Relaxed surfaces of SrRhSi2 (Cmcm)

Miller indices refer to the conventional cell with roughly a = 4.3 Å, b = 17.2 Å, c = 4.2 Å. A slab's termination, or an adsorbate's site, needn't be the most stable one. Unless it was free, the lattice is the bulk crystal's, which may come from another functional.

A (110) slab (6 Rh, 12 Si and 6 Sr atoms), relaxed in r2SCAN with the first 8 atoms held:
24
Lattice="4.0496 0 0 0 8.9199 0 0 0 27.4862" pbc="T T F"
Sr 1.012 8.297 12.03
Si 3.037 5.9 12.651
Rh 1.012 4.706 12.96
Si 1.012 2.358 13.568
Si 3.037 1.006 13.918
Rh 3.037 7.578 14.526
Si 1.012 6.384 14.836
Sr 3.037 3.987 15.456
Sr 1.012 7.067 7.776
Si 3.037 4.773 8.614
Rh 1.012 3.639 8.771
Si 1.012 1.24 9.002
Si 3.037 8.854 9.452
Rh 3.037 6.558 10.261
Si 1.012 5.275 10.563
Sr 3.037 2.806 11.112
Sr 1.012 0.558 16.374
Si 3.037 7.009 16.923
Rh 1.012 5.726 17.225
Si 1.012 3.43 18.035
Si 3.037 2.124 18.485
Rh 3.037 8.645 18.716
Si 1.012 7.511 18.872
Sr 3.037 5.217 19.71

A (131) slab (8 Rh, 16 Si and 8 Sr atoms), relaxed in r2SCAN with the first 16 atoms held:
32
Lattice="6.0336 0 0 1.0602 9.7385 0 0 0 24.9429" pbc="T T F"
Rh 2.636 3.152 10.362
Si 3.995 7.234 10.798
Sr 5.653 4.324 10.973
Si 1.277 1.364 11.122
Si 4.294 1.434 11.159
Sr 0.978 8.213 11.308
Si 2.636 5.302 11.483
Rh 3.995 9.385 11.919
Rh 5.952 1.764 13.024
Si 1.277 5.846 13.46
Sr 2.935 2.936 13.635
Si 1.576 0.046 13.821
Si 5.653 9.714 13.784
Sr 4.294 6.825 13.97
Si 5.952 3.914 14.145
Rh 1.277 7.997 14.581
Rh 5.542 4.448 7.967
Sr 2.412 5.583 8.138
Si 6.754 8.43 8.15
Sr 3.71 9.593 8.45
Si 0.93 2.736 8.739
Si 4.287 2.701 8.759
Si 5.358 6.694 8.813
Rh 5.672 0.858 9.258
Rh 3.215 0.552 15.685
Si 4.589 4.454 16.13
Si 2.984 8.413 16.204
Si 5.66 8.447 16.184
Sr 0.203 1.555 16.493
Si 3.193 2.718 16.793
Sr 1.501 5.565 16.805
Rh 4.405 6.701 16.976

A (001) slab (6 Rh, 12 Si and 6 Sr atoms), relaxed in r2SCAN with the first 8 atoms held:
24
Lattice="4.4727 0 0 2.2364 8.635 0 0 0 25.524" pbc="T T F"
Si 2.236 0.698 11.75
Rh 2.236 3.123 11.75
Si 4.473 4.278 11.75
Sr 2.236 6.833 11.75
Sr 4.473 1.802 13.774
Si 2.236 4.357 13.774
Rh 4.473 5.512 13.774
Si 4.473 7.937 13.774
Sr 2.236 6.854 7.519
Rh 2.236 3.139 7.705
Si 2.236 0.731 7.761
Si 4.473 4.147 7.766
Sr 4.473 1.774 9.745
Si 2.236 4.301 9.682
Rh 4.473 5.533 9.706
Si 4.473 8.009 9.689
Si 2.236 0.626 15.835
Rh 2.236 3.102 15.818
Si 4.473 4.334 15.842
Sr 2.236 6.861 15.779
Si 2.236 4.488 17.758
Rh 4.473 5.496 17.819
Si 4.473 7.904 17.763
Sr 4.473 1.781 18.005

A (111) slab (16 Rh, 32 Si and 16 Sr atoms), relaxed in r2SCAN with the first 28 atoms held:
64
Lattice="8.9199 0 0 2.2428 11.857 0 0 0 27.2441" pbc="T T F"
Si 9.035 3.132 11.523
Si 10.156 9.06 11.523
Sr 1.744 5.894 11.712
Sr 2.865 11.823 11.712
Rh 2.463 2.688 11.939
Rh 3.584 8.616 11.939
Rh 5.335 5.215 12.348
Rh 6.457 11.143 12.348
Sr 6.054 2.008 12.574
Sr 7.176 7.937 12.574
Si 7.683 4.771 12.763
Si 8.805 10.699 12.763
Si 3.02 0.895 13.615
Si 3.657 3.845 13.629
Si 4.141 6.824 13.615
Si 4.779 9.773 13.629
Si 9.035 5.898 14.481
Si 10.156 11.827 14.481
Sr 0.623 2.732 14.67
Sr 1.744 8.66 14.67
Rh 2.463 5.454 14.896
Rh 3.584 11.382 14.896
Rh 4.214 2.052 15.305
Rh 5.335 7.981 15.305
Sr 6.054 4.775 15.532
Sr 7.176 10.703 15.532
Si 6.562 1.608 15.721
Si 7.683 7.537 15.721
Si 3.941 1.414 8.016
Si 4.423 3.804 8.054
Sr 1.449 3.206 8.508
Sr 3.024 8.959 8.643
Si 0.137 0.34 8.672
Si 10.106 6.358 8.659
Rh 3.451 5.692 9.017
Rh 4.662 11.804 8.976
Sr 8.253 11.027 9.335
Sr 7.085 5.177 9.377
Rh 5.424 2.301 9.593
Si 7.771 1.943 9.832
Si 8.792 7.949 9.792
Rh 6.286 8.255 9.799
Si 5.236 10.11 10.618
Si 3.606 1.015 10.705
Si 4.082 4.003 10.674
Si 4.658 6.827 10.686
Si 4.193 9.654 16.539
Si 2.563 0.558 16.626
Si 3.141 3.842 16.558
Si 3.716 6.666 16.57
Rh 1.512 2.414 17.446
Si 8.947 8.726 17.412
Si 7.926 2.72 17.452
Rh 2.375 8.368 17.651
Sr 9.633 5.492 17.868
Sr 10.709 11.498 17.909
Rh 4.347 4.976 18.227
Rh 5.379 10.722 18.268
Sr 4.774 1.71 18.601
Si 6.613 4.311 18.585
Si 7.661 10.329 18.572
Sr 6.349 7.463 18.736
Si 3.376 6.865 19.19
Si 3.857 9.255 19.228
